Relaxed structures: Fm-3m Pt(100) on Pm-3m PbTiO3(100)

2 cells of Pt(100) on 1 of PbTiO3(100), with [010] along [010]; the film is strained by −0.1% and −0.1% in the plane and +0.4% along its normal. The learned potential PET-MAD placed the film on the substrate, for up to three pairs of terminations. DFT then relaxed up to 6 Å on each side of the interface, with the rest of the substrate held and the rest of the film rigid, and the same atoms of each slab alone.

The interface (15 O, 5 Pb, 12 Pt and 5 Ti atoms), relaxed in r2SCAN+rVV10:
37
Lattice="3.9296 0 0 0 3.9296 0 0 0 43.2" pbc="T T F"
O 1.829 1.958 6.847
Pb 0.438 0.048 6.862
Ti 2.093 1.986 8.721
O 1.842 3.921 8.73
O 3.89 1.934 8.768
O 1.879 1.951 10.744
Pb 0.21 0.032 10.776
O 1.965 0 12.704
O 0 1.965 12.704
Ti 1.965 1.965 12.704
Pb 0 0 14.669
O 1.965 1.965 14.669
O 1.965 0 16.634
O 0 1.965 16.634
Ti 1.965 1.965 16.634
Pb 0 0 18.599
O 1.965 1.965 18.599
O 0.019 1.934 20.562
Ti 1.932 2 20.561
O 1.994 3.909 20.561
Pb 3.873 0.064 22.515
O 1.995 1.933 22.523
O 0.012 1.948 24.409
O 1.982 3.919 24.409
Ti 1.955 1.976 24.48
Pt 1.929 0.026 26.527
Pt 3.896 1.992 26.527
Pt 1.974 1.959 28.533
Pt 0.009 3.924 28.546
Pt 0.016 1.954 30.486
Pt 1.98 3.918 30.486
Pt 1.983 1.949 32.419
Pt 0.019 3.914 32.419
Pt 0.019 1.948 34.385
Pt 1.984 3.913 34.385
Pt 1.983 1.949 36.301
Pt 0.018 3.913 36.301

The slab of Pm-3m PbTiO3(100) alone (15 O, 5 Pb and 5 Ti atoms), relaxed in r2SCAN+rVV10:
25
Lattice="3.9296 0 0 0 3.9296 0 0 0 30.72" pbc="T T F"
Pb 0.438 0.048 6.544
O 1.829 1.958 6.529
Ti 2.093 1.986 8.403
O 1.842 3.921 8.412
O 3.89 1.934 8.451
O 1.879 1.951 10.426
Pb 0.21 0.032 10.458
O 1.965 0 12.387
O 0 1.965 12.387
Ti 1.965 1.965 12.387
Pb 0 0 14.351
O 1.965 1.965 14.351
O 1.965 0 16.316
O 0 1.965 16.316
Ti 1.965 1.965 16.316
Pb 0 0 18.281
O 1.965 1.965 18.281
O 0.034 1.923 20.227
Ti 1.901 2.031 20.202
O 2.006 3.896 20.227
O 2.011 1.918 22.23
Pb 3.841 0.093 22.377
Ti 1.899 2.034 24.05
O 0.056 1.905 24.18
O 2.025 3.874 24.181

The strained slab of Fm-3m Pt(100) alone (12 Pt atoms), relaxed in r2SCAN+rVV10:
12
Lattice="3.9296 0 0 0 3.9296 0 0 0 23.04" pbc="T T F"
Pt 0.086 1.882 6.702
Pt 2.05 3.847 6.702
Pt 2.05 1.882 8.601
Pt 0.085 3.847 8.601
Pt 0.085 1.883 10.545
Pt 2.05 3.847 10.545
Pt 2.05 1.883 12.499
Pt 0.085 3.848 12.499
Pt 0.085 1.882 14.464
Pt 2.05 3.847 14.464
Pt 2.05 1.882 16.381
Pt 0.085 3.847 16.381

The interface (15 O, 5 Pb, 12 Pt and 5 Ti atoms), relaxed in r2SCAN+rVV10:
37
Lattice="3.9296 0 0 0 3.9296 0 0 0 43.2" pbc="T T F"
O 2.028 0.051 6.684
O 0.057 2.022 6.68
Ti 1.885 1.895 6.824
Pb 3.807 3.829 8.516
O 2.018 2.011 8.649
O 2.021 0.035 10.649
O 0.043 2.012 10.647
Ti 1.895 1.903 10.669
Pb 0 0 12.59
O 1.965 1.965 12.59
O 1.965 0 14.554
O 0 1.965 14.554
Ti 1.965 1.965 14.554
Pb 0 0 16.519
O 1.965 1.965 16.519
O 1.965 0 18.484
O 0 1.965 18.484
Ti 1.965 1.965 18.484
O 1.91 1.994 20.445
Pb 0.122 3.866 20.416
O 1.922 0.019 22.391
Ti 2.043 1.918 22.43
O 3.898 1.99 22.393
Pb 0.155 3.847 24.237
O 1.87 2.013 24.386
Pt 1.958 1.966 26.544
Pt 3.898 0.014 26.908
Pt 1.924 0.021 28.716
Pt 3.885 1.983 28.716
Pt 3.882 0.022 30.657
Pt 1.917 1.987 30.676
Pt 1.917 0.022 32.607
Pt 3.882 1.987 32.607
Pt 3.882 0.022 34.573
Pt 1.918 1.986 34.573
Pt 1.917 0.022 36.489
Pt 3.882 1.987 36.489

The slab of Pm-3m PbTiO3(100) alone (15 O, 5 Pb and 5 Ti atoms), relaxed in r2SCAN+rVV10:
25
Lattice="3.9296 0 0 0 3.9296 0 0 0 30.72" pbc="T T F"
O 2.028 0.051 6.533
O 0.057 2.022 6.529
Ti 1.885 1.895 6.673
Pb 3.807 3.829 8.365
O 2.018 2.011 8.498
O 2.021 0.035 10.498
Ti 1.895 1.903 10.518
O 0.043 2.012 10.496
Pb 0 0 12.438
O 1.965 1.965 12.438
O 1.965 0 14.403
O 0 1.965 14.403
Ti 1.965 1.965 14.403
Pb 0 0 16.368
O 1.965 1.965 16.368
O 1.965 0 18.333
O 0 1.965 18.333
Ti 1.965 1.965 18.333
O 1.89 2.005 20.292
Pb 0.175 3.837 20.256
O 1.841 0.026 22.302
Ti 2.074 1.92 22.321
O 3.889 2.049 22.285
O 1.842 1.999 24.193
Pb 0.387 3.785 24.164
